Relaxed surfaces of GeSnGa2Te2 (R3m)

Miller indices refer to the conventional cell with roughly a = 4.2 Å, c = 35.8 Å. A slab's termination, or an adsorbate's site, needn't be the most stable one. Unless it was free, the lattice is the bulk crystal's, which may come from another functional.

A (0001) slab (2 Ga, 1 Ge, 1 Sn and 2 Te atoms), relaxed in r2SCAN+rVV10 with the first 2 atoms held:
6
Lattice="4.1763 0 0 -2.0882 3.6168 0 0 0 22.6651" pbc="T T F"
Sn 2.088 1.206 10.969
Ge 0 2.411 11.906
Te 0 0 7.141
Ga 2.088 1.206 8.351
Ga 0 2.411 14.323
Te 0 0 15.525

A (11-20) slab (12 Ga, 6 Ge, 6 Sn and 12 Te atoms), relaxed in r2SCAN+rVV10:
36
Lattice="7.2336 0 0 2.4112 11.8654 0 0 0 24.7208" pbc="T T F"
Ge 2.109 0.345 6.492
Te 7.235 4.015 7.149
Te 2.488 7.776 7.069
Ga 2.112 2.579 7.53
Sn 6.815 11.46 7.505
Ga 7.559 8.937 7.704
Sn 3.764 11.401 9.049
Ge 6.125 0.539 9.239
Ga 6.083 2.974 9.216
Te 3.629 4.049 9.178
Ga 3.652 8.774 9.196
Te 6.025 7.491 9.31
Ge 2.462 0.503 11.232
Ga 2.46 2.924 11.322
Te 7.283 4.108 11.35
Te 2.441 7.587 11.288
Ga 7.255 8.771 11.366
Sn 7.301 11.399 11.361
Ga 6.077 2.924 13.399
Te 3.666 4.108 13.371
Te 6.058 7.587 13.432
Ga 3.638 8.771 13.355
Sn 3.685 11.399 13.36
Ge 6.079 0.503 13.488
Te 2.408 7.491 15.411
Ge 2.508 0.539 15.482
Ga 2.466 2.974 15.504
Te 7.246 4.049 15.543
Ga 7.269 8.774 15.525
Sn 7.381 11.401 15.671
Ga 3.942 8.937 17.017
Ga 5.728 2.579 17.191
Sn 3.198 11.46 17.216
Te 3.618 4.015 17.571
Te 6.105 7.776 17.652
Ge 5.726 0.345 18.228

A (0 1 -1 14) slab (10 Ga, 5 Ge, 5 Sn and 10 Te atoms), relaxed in r2SCAN+rVV10 with the first 18 atoms held:
30
Lattice="4.1763 0 0 0 20.6317 0 0 0 27.3798" pbc="T T F"
Te 0 12.088 11.3
Ga 0 3.477 11.629
Ga 2.088 13.771 11.598
Sn 0 18.235 11.659
Ge 2.088 19.76 11.732
Te 2.088 5.155 11.92
Te 2.088 9.129 13.38
Ga 2.088 0.518 13.709
Ga 0 10.812 13.678
Sn 2.088 15.276 13.739
Ge 0 16.801 13.812
Te 0 2.196 14
Te 0 6.17 15.46
Ga 2.088 7.853 15.758
Sn 0 12.317 15.819
Ga 0 18.191 15.789
Ge 2.088 13.842 15.892
Te 2.088 19.869 16.08
Te 0 18.146 7.351
Ga 2.088 19.644 8.187
Te 2.088 14.995 9.2
Ge 0 2.673 9.263
Ga 0 16.628 9.601
Sn 2.088 1.055 9.86
Ge 0 10.39 17.705
Ga 2.088 15.319 17.798
Te 0 16.948 18.184
Sn 2.088 8.829 18.289
Ga 0 12.299 19.152
Te 2.088 13.751 20.018

A (10-11) slab (10 Ga, 5 Ge, 5 Sn and 10 Te atoms), relaxed in r2SCAN+rVV10 with the first 15 atoms held:
30
Lattice="4.1763 0 0 -2.0882 11.9265 0 0 0 32.0068" pbc="T T F"
Te 0 8.026 12.06
Ga 0 3.366 12.534
Ge 0 0.963 12.778
Sn 2.088 0.152 14.072
Ga 0 9.475 14.337
Te 0 4.807 14.811
Te 2.088 8.392 15.658
Ga 2.088 3.732 16.132
Ge 2.088 1.328 16.376
Sn 0 0.518 17.67
Ga 2.088 9.841 17.935
Te 2.088 5.173 18.409
Te 0 8.757 19.257
Ga 0 4.098 19.73
Ge 0 1.694 19.974
Te 0 3.916 7.449
Ga 0 10.182 8.114
Te 2.088 8.469 8.197
Ga 2.088 3.008 8.666
Ge 2.088 0.507 9.02
Sn 2.088 11.786 10.475
Ga 2.088 9.222 10.882
Te 2.088 4.268 11.12
Sn 2.088 0.95 21.302
Ga 0 10.277 21.464
Te 0 5.053 22.273
Ga 2.088 3.511 22.994
Te 2.088 9.581 22.972
Ge 2.088 1.343 23.956
Sn 2.088 11.901 24.925
